Relaxed structures from a DFT study of the Cu vacancy on Al/Cu-terminated C2/m CuAl(20-1)

They can include metastable forms and reference structures, such as a clean host or a free molecule. Learned potentials proposed many of the starting structures, and made any amorphous part.

A slab (Al40Cu34), relaxed in r2SCAN with the first 35 atoms held:
74
Lattice="10.164 -5.9908 0 10.164 5.9908 0 0 0 23" pbc="T T F"
Cu 4.066 -1.916 6.5
Cu 8.131 -1.916 6.5
Cu 12.197 -1.916 6.5
Cu 16.262 -1.916 6.5
Cu 10.164 4.075 6.5
Al 6.098 -3.4 6.697
Al 10.164 -3.4 6.697
Al 14.23 -3.4 6.697
Al 8.131 2.591 6.697
Al 12.197 2.591 6.697
Al 2.033 -0.389 7.206
Al 6.098 -0.389 7.206
Al 10.164 -0.389 7.206
Al 14.23 -0.389 7.206
Al 18.295 -0.389 7.206
Cu 8.131 -3.924 8.049
Cu 12.197 -3.924 8.049
Cu 6.098 2.066 8.049
Cu 10.164 2.066 8.049
Cu 14.23 2.066 8.049
Al 4.066 -1.469 8.891
Al 8.131 -1.469 8.891
Al 12.197 -1.469 8.891
Al 16.262 -1.469 8.891
Al 10.164 4.522 8.891
Al 10.164 -4.449 9.4
Al 4.066 1.542 9.4
Al 8.131 1.542 9.4
Al 12.197 1.542 9.4
Al 16.262 1.542 9.4
Cu 2.033 0.058 9.597
Cu 6.098 0.058 9.597
Cu 10.164 0.058 9.597
Cu 14.23 0.058 9.597
Cu 18.295 0.058 9.597
Cu 8.13 -3.449 10.536
Cu 6.099 2.542 10.536
Cu 10.155 2.528 10.549
Cu 14.238 2.529 10.549
Cu 12.197 -3.49 10.57
Al 6.097 -1.963 10.972
Al 10.166 -1.969 10.964
Al 14.227 -1.969 10.964
Al 8.133 4.028 10.972
Al 12.197 4.042 10.97
Cu 8.143 -0.41 11.124
Cu 12.197 -0.414 11.128
Cu 16.25 -0.41 11.124
Cu 4.058 -0.423 11.155
Cu 10.171 5.568 11.155
Al 6.106 0.627 12.204
Al 10.153 0.617 12.234
Al 14.24 0.617 12.234
Al 18.288 0.627 12.204
Cu 12.197 1.961 12.246
Al 2.033 0.568 12.268
Cu 10.165 -3.972 12.406
Cu 4.065 2.019 12.405
Cu 8.164 2.03 12.407
Cu 16.23 2.03 12.407
Al 12.197 -2.645 12.942
Al 10.313 3.396 12.934
Al 14.081 3.395 12.934
Al 8.102 -2.665 12.955
Al 6.127 3.326 12.955
Cu 6.016 -1.507 13.525
Cu 10.144 -1.485 13.526
Cu 14.249 -1.484 13.526
Cu 8.214 4.484 13.524
Al 4.048 -0.088 13.823
Al 8.091 -0.125 13.803
Al 12.197 -0.104 13.793
Al 16.303 -0.125 13.803
Al 10.181 5.903 13.823

A slab (Al40Cu34), relaxed in r2SCAN with the first 35 atoms held:
74
Lattice="10.164 -5.9908 0 10.164 5.9908 0 0 0 23" pbc="T T F"
Cu 4.066 -1.916 6.5
Cu 8.131 -1.916 6.5
Cu 12.197 -1.916 6.5
Cu 16.262 -1.916 6.5
Cu 10.164 4.075 6.5
Al 6.098 -3.4 6.697
Al 10.164 -3.4 6.697
Al 14.23 -3.4 6.697
Al 8.131 2.591 6.697
Al 12.197 2.591 6.697
Al 2.033 -0.389 7.206
Al 6.098 -0.389 7.206
Al 10.164 -0.389 7.206
Al 14.23 -0.389 7.206
Al 18.295 -0.389 7.206
Cu 8.131 -3.924 8.049
Cu 12.197 -3.924 8.049
Cu 6.098 2.066 8.049
Cu 10.164 2.066 8.049
Cu 14.23 2.066 8.049
Al 4.066 -1.469 8.891
Al 8.131 -1.469 8.891
Al 12.197 -1.469 8.891
Al 16.262 -1.469 8.891
Al 10.164 4.522 8.891
Al 10.164 -4.449 9.4
Al 4.066 1.542 9.4
Al 8.131 1.542 9.4
Al 12.197 1.542 9.4
Al 16.262 1.542 9.4
Cu 2.033 0.058 9.597
Cu 6.098 0.058 9.597
Cu 10.164 0.058 9.597
Cu 14.23 0.058 9.597
Cu 18.295 0.058 9.597
Cu 8.149 -3.467 10.541
Cu 12.193 -3.454 10.539
Cu 10.164 2.55 10.518
Cu 6.096 2.474 10.565
Cu 14.218 2.555 10.587
Al 6.132 -1.958 10.924
Al 8.094 4.008 10.925
Al 10.162 -1.962 10.971
Al 14.232 -1.962 10.953
Al 12.198 4.009 10.993
Cu 4.077 -0.445 11.095
Cu 12.209 -0.416 11.127
Cu 16.247 -0.41 11.127
Cu 8.12 -0.406 11.162
Cu 10.159 5.552 11.162
Al 2.039 0.6 12.231
Al 10.194 0.641 12.205
Al 18.289 0.614 12.2
Cu 16.272 1.948 12.213
Al 6.058 0.529 12.331
Al 14.193 0.643 12.253
Cu 4.056 2.017 12.315
Cu 10.134 -3.974 12.399
Cu 8.105 1.995 12.356
Cu 12.245 2.109 12.621
Al 7.978 -2.602 12.928
Al 6.072 3.314 12.938
Al 10.121 3.332 12.9
Al 12.173 -2.673 12.952
Al 4.354 -2.558 12.977
Cu 10.082 -1.515 13.515
Cu 14.205 -1.481 13.508
Cu 4.027 -0.198 13.512
Cu 8.106 4.504 13.492
Al 8.122 -0.096 13.815
Al 12.152 -0.135 13.829
Al 16.25 -0.109 13.779
Al 10.123 5.905 13.837
Al 12.299 4.37 13.912

A slab (Al40Cu34), relaxed in r2SCAN with the first 35 atoms held:
74
Lattice="10.164 -5.9908 0 10.164 5.9908 0 0 0 23" pbc="T T F"
Cu 4.066 -1.916 6.5
Cu 8.131 -1.916 6.5
Cu 12.197 -1.916 6.5
Cu 16.262 -1.916 6.5
Cu 10.164 4.075 6.5
Al 6.098 -3.4 6.697
Al 10.164 -3.4 6.697
Al 14.23 -3.4 6.697
Al 8.131 2.591 6.697
Al 12.197 2.591 6.697
Al 2.033 -0.389 7.206
Al 6.098 -0.389 7.206
Al 10.164 -0.389 7.206
Al 14.23 -0.389 7.206
Al 18.295 -0.389 7.206
Cu 8.131 -3.924 8.049
Cu 12.197 -3.924 8.049
Cu 6.098 2.066 8.049
Cu 10.164 2.066 8.049
Cu 14.23 2.066 8.049
Al 4.066 -1.469 8.891
Al 8.131 -1.469 8.891
Al 12.197 -1.469 8.891
Al 16.262 -1.469 8.891
Al 10.164 4.522 8.891
Al 10.164 -4.449 9.4
Al 4.066 1.542 9.4
Al 8.131 1.542 9.4
Al 12.197 1.542 9.4
Al 16.262 1.542 9.4
Cu 2.033 0.058 9.597
Cu 6.098 0.058 9.597
Cu 10.164 0.058 9.597
Cu 14.23 0.058 9.597
Cu 18.295 0.058 9.597
Cu 8.128 -3.467 10.539
Cu 12.18 -3.436 10.525
Cu 10.167 2.524 10.538
Cu 6.115 2.555 10.525
Cu 14.23 2.557 10.538
Al 6.118 -1.966 10.956
Al 10.146 -1.966 10.962
Al 8.15 4.025 10.962
Al 12.177 4.025 10.956
Al 14.229 -2.069 11.053
Cu 4.065 -0.498 11.129
Cu 8.108 -0.389 11.138
Cu 12.206 -0.445 11.13
Cu 16.254 -0.445 11.13
Cu 10.187 5.601 11.138
Al 10.15 0.61 12.205
Al 14.23 0.63 12.189
Al 18.309 0.61 12.205
Al 2.141 0.67 12.19
Al 5.991 0.67 12.189
Cu 10.215 -3.98 12.403
Cu 8.081 2.01 12.404
Cu 12.177 2.003 12.352
Cu 16.282 2.003 12.351
Al 8.149 -2.675 12.947
Al 12.284 -2.677 12.935
Al 6.011 3.314 12.934
Al 10.146 3.316 12.946
Al 14.23 3.289 12.96
Cu 6.106 -1.484 13.487
Cu 10.196 -1.504 13.491
Cu 8.1 4.486 13.491
Cu 12.189 4.506 13.486
Cu 14.229 -1.402 13.559
Al 4.066 -0.169 13.802
Al 8.124 -0.126 13.773
Al 12.189 -0.095 13.798
Al 16.27 -0.095 13.798
Al 10.171 5.865 13.773

A slab (Al40Cu34), relaxed in r2SCAN with the first 35 atoms held:
74
Lattice="10.164 -5.9908 0 10.164 5.9908 0 0 0 23" pbc="T T F"
Cu 4.066 -1.916 6.5
Cu 8.131 -1.916 6.5
Cu 12.197 -1.916 6.5
Cu 16.262 -1.916 6.5
Cu 10.164 4.075 6.5
Al 6.098 -3.4 6.697
Al 10.164 -3.4 6.697
Al 14.23 -3.4 6.697
Al 8.131 2.591 6.697
Al 12.197 2.591 6.697
Al 2.033 -0.389 7.206
Al 6.098 -0.389 7.206
Al 10.164 -0.389 7.206
Al 14.23 -0.389 7.206
Al 18.295 -0.389 7.206
Cu 8.131 -3.924 8.049
Cu 12.197 -3.924 8.049
Cu 6.098 2.066 8.049
Cu 10.164 2.066 8.049
Cu 14.23 2.066 8.049
Al 4.066 -1.469 8.891
Al 8.131 -1.469 8.891
Al 12.197 -1.469 8.891
Al 16.262 -1.469 8.891
Al 10.164 4.522 8.891
Al 10.164 -4.449 9.4
Al 4.066 1.542 9.4
Al 8.131 1.542 9.4
Al 12.197 1.542 9.4
Al 16.262 1.542 9.4
Cu 2.033 0.058 9.597
Cu 6.098 0.058 9.597
Cu 10.164 0.058 9.597
Cu 14.23 0.058 9.597
Cu 18.295 0.058 9.597
Cu 8.132 -3.465 10.541
Cu 12.185 -3.457 10.527
Cu 6.11 2.504 10.538
Cu 10.169 2.532 10.519
Cu 14.225 2.546 10.565
Al 14.233 -1.939 10.93
Al 8.116 4.011 10.93
Al 6.12 -1.962 10.961
Al 10.166 -1.967 10.958
Al 12.202 4.024 10.993
Cu 8.122 -0.395 11.13
Cu 12.197 -0.412 11.131
Cu 16.26 -0.405 11.13
Cu 4.077 -0.443 11.202
Cu 10.178 5.564 11.151
Al 2.103 0.572 12.248
Al 10.171 0.615 12.218
Al 14.227 0.631 12.228
Al 18.3 0.601 12.193
Cu 4.068 2.013 12.168
Cu 10.202 -4.017 12.34
Al 6.029 0.579 12.335
Cu 8.113 1.984 12.333
Cu 16.294 1.994 12.385
Cu 12.198 2.036 12.486
Al 12.226 -2.699 12.939
Al 6.084 3.299 12.932
Al 10.125 3.317 12.888
Al 14.312 3.349 12.941
Al 8.191 -2.715 12.954
Cu 6.188 -1.556 13.481
Cu 10.189 -1.499 13.514
Cu 14.239 -1.492 13.492
Cu 8.126 4.497 13.497
Al 8.13 -0.134 13.795
Al 12.207 -0.136 13.813
Al 16.271 -0.13 13.8
Al 10.164 5.892 13.814
Al 12.288 4.4 13.924

A slab (Al40Cu34), relaxed in r2SCAN with the first 35 atoms held:
74
Lattice="10.164 -5.9908 0 10.164 5.9908 0 0 0 23" pbc="T T F"
Cu 4.066 -1.916 6.5
Cu 8.131 -1.916 6.5
Cu 12.197 -1.916 6.5
Cu 16.262 -1.916 6.5
Cu 10.164 4.075 6.5
Al 6.098 -3.4 6.697
Al 10.164 -3.4 6.697
Al 14.23 -3.4 6.697
Al 8.131 2.591 6.697
Al 12.197 2.591 6.697
Al 2.033 -0.389 7.206
Al 6.098 -0.389 7.206
Al 10.164 -0.389 7.206
Al 14.23 -0.389 7.206
Al 18.295 -0.389 7.206
Cu 8.131 -3.924 8.049
Cu 12.197 -3.924 8.049
Cu 6.098 2.066 8.049
Cu 10.164 2.066 8.049
Cu 14.23 2.066 8.049
Al 4.066 -1.469 8.891
Al 8.131 -1.469 8.891
Al 12.197 -1.469 8.891
Al 16.262 -1.469 8.891
Al 10.164 4.522 8.891
Al 10.164 -4.449 9.4
Al 4.066 1.542 9.4
Al 8.131 1.542 9.4
Al 12.197 1.542 9.4
Al 16.262 1.542 9.4
Cu 2.033 0.058 9.597
Cu 6.098 0.058 9.597
Cu 10.164 0.058 9.597
Cu 14.23 0.058 9.597
Cu 18.295 0.058 9.597
Cu 8.153 -3.478 10.538
Cu 10.142 2.512 10.538
Cu 12.201 -3.476 10.551
Cu 6.094 2.515 10.55
Cu 14.229 2.596 10.692
Al 6.141 -1.993 10.857
Al 12.154 3.998 10.857
Al 10.184 -1.981 10.958
Al 14.23 -1.934 10.959
Al 8.111 4.011 10.958
Cu 4.065 -0.519 11.133
Cu 12.205 -0.398 11.122
Cu 16.254 -0.398 11.122
Cu 8.132 -0.43 11.155
Cu 10.164 5.562 11.154
Al 2.076 0.557 12.241
Al 6.055 0.558 12.24
Al 10.151 0.592 12.225
Al 18.309 0.592 12.225
Al 14.23 0.663 12.271
Cu 4.066 2.042 12.272
Cu 12.189 1.984 12.298
Cu 16.271 1.985 12.298
Cu 10.178 -4.009 12.403
Cu 8.117 1.982 12.402
Al 8.076 -2.677 12.919
Al 10.221 3.315 12.919
Al 12.199 -2.678 12.954
Al 6.097 3.312 12.955
Al 5.522 -1.91 13.526
Cu 10.114 -1.521 13.527
Cu 14.23 -1.47 13.509
Al 12.779 4.078 13.524
Cu 8.182 4.469 13.526
Cu 4.066 -0.04 13.588
Al 8.045 -0.182 13.809
Al 12.169 -0.13 13.788
Al 16.291 -0.13 13.787
Al 10.249 5.809 13.809

A slab (Al40Cu34), relaxed in r2SCAN with the first 35 atoms held:
74
Lattice="10.164 -5.9908 0 10.164 5.9908 0 0 0 23" pbc="T T F"
Cu 4.066 -1.916 6.5
Cu 8.131 -1.916 6.5
Cu 12.197 -1.916 6.5
Cu 16.262 -1.916 6.5
Cu 10.164 4.075 6.5
Al 6.098 -3.4 6.697
Al 10.164 -3.4 6.697
Al 14.23 -3.4 6.697
Al 8.131 2.591 6.697
Al 12.197 2.591 6.697
Al 2.033 -0.389 7.206
Al 6.098 -0.389 7.206
Al 10.164 -0.389 7.206
Al 14.23 -0.389 7.206
Al 18.295 -0.389 7.206
Cu 8.131 -3.924 8.049
Cu 12.197 -3.924 8.049
Cu 6.098 2.066 8.049
Cu 10.164 2.066 8.049
Cu 14.23 2.066 8.049
Al 4.066 -1.469 8.891
Al 8.131 -1.469 8.891
Al 12.197 -1.469 8.891
Al 16.262 -1.469 8.891
Al 10.164 4.522 8.891
Al 10.164 -4.449 9.4
Al 4.066 1.542 9.4
Al 8.131 1.542 9.4
Al 12.197 1.542 9.4
Al 16.262 1.542 9.4
Cu 2.033 0.058 9.597
Cu 6.098 0.058 9.597
Cu 10.164 0.058 9.597
Cu 14.23 0.058 9.597
Cu 18.295 0.058 9.597
Cu 8.125 -3.462 10.53
Cu 12.179 -3.383 10.524
Cu 10.157 2.524 10.534
Cu 6.113 2.557 10.514
Cu 14.24 2.573 10.55
Al 8.14 4.019 10.949
Al 6.139 -1.972 10.953
Al 10.136 -1.994 11.002
Al 12.173 4.038 10.992
Al 14.245 -2.067 11.067
Cu 12.205 -0.468 11.129
Cu 8.122 -0.386 11.125
Cu 16.256 -0.432 11.124
Cu 4.078 -0.553 11.174
Cu 10.185 5.574 11.187
Al 2.144 0.661 12.021
Al 10.14 0.597 12.219
Al 14.249 0.63 12.195
Al 18.334 0.629 12.212
Al 5.985 0.676 12.179
Cu 12.181 1.931 12.199
Cu 8.114 2.013 12.383
Cu 16.259 2.016 12.353
Cu 10.236 -3.962 12.613
Al 6.058 3.322 12.927
Al 10.279 3.335 12.924
Al 8.103 -2.661 12.96
Al 12.332 -2.679 12.983
Al 14.087 3.326 12.963
Cu 5.985 -1.479 13.493
Cu 10.18 -1.496 13.531
Cu 8.188 4.449 13.483
Cu 14.276 -1.381 13.583
Al 3.958 -0.125 13.848
Al 8.062 -0.131 13.757
Al 12.201 -0.075 13.784
Al 16.338 -0.106 13.79
Al 10.205 5.813 13.865
Cu 12.127 -4.79 14.3

A slab (Al40Cu34), relaxed in r2SCAN with the first 35 atoms held:
74
Lattice="10.164 -5.9908 0 10.164 5.9908 0 0 0 23" pbc="T T F"
Cu 4.066 -1.916 6.5
Cu 8.131 -1.916 6.5
Cu 12.197 -1.916 6.5
Cu 16.262 -1.916 6.5
Cu 10.164 4.075 6.5
Al 6.098 -3.4 6.697
Al 10.164 -3.4 6.697
Al 14.23 -3.4 6.697
Al 8.131 2.591 6.697
Al 12.197 2.591 6.697
Al 2.033 -0.389 7.206
Al 6.098 -0.389 7.206
Al 10.164 -0.389 7.206
Al 14.23 -0.389 7.206
Al 18.295 -0.389 7.206
Cu 8.131 -3.924 8.049
Cu 12.197 -3.924 8.049
Cu 6.098 2.066 8.049
Cu 10.164 2.066 8.049
Cu 14.23 2.066 8.049
Al 4.066 -1.469 8.891
Al 8.131 -1.469 8.891
Al 12.197 -1.469 8.891
Al 16.262 -1.469 8.891
Al 10.164 4.522 8.891
Al 10.164 -4.449 9.4
Al 4.066 1.542 9.4
Al 8.131 1.542 9.4
Al 12.197 1.542 9.4
Al 16.262 1.542 9.4
Cu 2.033 0.058 9.597
Cu 6.098 0.058 9.597
Cu 10.164 0.058 9.597
Cu 14.23 0.058 9.597
Cu 18.295 0.058 9.597
Cu 8.126 -3.458 10.535
Cu 12.188 -3.449 10.523
Cu 6.107 2.542 10.523
Cu 10.17 2.533 10.535
Cu 14.23 2.494 10.486
Al 10.178 -1.971 10.949
Al 14.23 -1.918 10.936
Al 8.117 4.019 10.948
Al 6.066 -1.978 10.981
Al 12.23 4.013 10.981
Cu 12.208 -0.391 11.133
Cu 16.252 -0.391 11.134
Cu 4.066 -0.41 11.216
Cu 8.114 -0.436 11.156
Cu 10.181 5.554 11.156
Al 2.086 0.613 12.223
Al 6.046 0.613 12.223
Al 10.156 0.611 12.222
Al 18.304 0.61 12.222
Cu 4.066 2.037 12.177
Al 14.23 0.706 12.281
Cu 10.181 -4.002 12.36
Cu 8.114 1.99 12.362
Cu 12.158 2.008 12.429
Cu 16.302 2.008 12.429
Cu 14.23 3.328 12.695
Al 8.136 -2.672 12.915
Al 12.206 -2.679 12.941
Al 6.089 3.312 12.94
Al 10.161 3.32 12.914
Cu 10.14 -1.495 13.516
Cu 14.23 -1.469 13.472
Cu 8.155 4.494 13.515
Al 5.804 -1.589 13.796
Al 8.052 -0.146 13.8
Al 12.178 -0.136 13.801
Al 16.282 -0.137 13.801
Al 12.494 4.403 13.795
Al 10.244 5.845 13.802

A slab (Al40Cu34), relaxed in r2SCAN with the first 35 atoms held:
74
Lattice="10.164 -5.9908 0 10.164 5.9908 0 0 0 23" pbc="T T F"
Cu 4.066 -1.916 6.5
Cu 8.131 -1.916 6.5
Cu 12.197 -1.916 6.5
Cu 16.262 -1.916 6.5
Cu 10.164 4.075 6.5
Al 6.098 -3.4 6.697
Al 10.164 -3.4 6.697
Al 14.23 -3.4 6.697
Al 8.131 2.591 6.697
Al 12.197 2.591 6.697
Al 2.033 -0.389 7.206
Al 6.098 -0.389 7.206
Al 10.164 -0.389 7.206
Al 14.23 -0.389 7.206
Al 18.295 -0.389 7.206
Cu 8.131 -3.924 8.049
Cu 12.197 -3.924 8.049
Cu 6.098 2.066 8.049
Cu 10.164 2.066 8.049
Cu 14.23 2.066 8.049
Al 4.066 -1.469 8.891
Al 8.131 -1.469 8.891
Al 12.197 -1.469 8.891
Al 16.262 -1.469 8.891
Al 10.164 4.522 8.891
Al 10.164 -4.449 9.4
Al 4.066 1.542 9.4
Al 8.131 1.542 9.4
Al 12.197 1.542 9.4
Al 16.262 1.542 9.4
Cu 2.033 0.058 9.597
Cu 6.098 0.058 9.597
Cu 10.164 0.058 9.597
Cu 14.23 0.058 9.597
Cu 18.295 0.058 9.597
Cu 8.142 -3.425 10.533
Cu 10.167 2.492 10.506
Cu 14.219 2.545 10.534
Cu 6.09 2.554 10.532
Cu 12.199 -3.469 10.551
Al 6.111 -1.969 10.928
Al 10.193 -1.961 10.979
Al 14.213 -1.966 10.972
Al 12.156 4.017 10.979
Cu 16.262 -0.46 11.145
Cu 8.158 -0.44 11.13
Cu 12.177 -0.383 11.134
Al 8.18 4.074 11.083
Cu 10.173 5.626 11.132
Cu 4.057 -0.437 11.151
Al 18.264 0.663 12.136
Al 6.094 0.615 12.188
Al 14.243 0.621 12.213
Cu 8.118 1.929 12.166
Al 2.024 0.603 12.255
Al 10.198 0.715 12.306
Cu 10.177 -3.98 12.443
Cu 4.088 2.014 12.395
Cu 16.269 2.031 12.376
Cu 12.227 2.056 12.5
Cu 10.081 3.444 12.696
Al 8.145 -2.632 12.939
Al 6.247 3.335 12.939
Al 14.271 3.344 12.906
Al 12.239 -2.66 12.97
Cu 6.107 -1.466 13.511
Cu 10.197 -1.455 13.504
Cu 14.348 -1.508 13.52
Al 9.903 5.749 13.711
Al 4.062 -0.107 13.829
Al 8.129 -0.08 13.775
Al 12.271 -0.133 13.815
Al 16.374 -0.128 13.777
Al 12.026 4.311 13.834
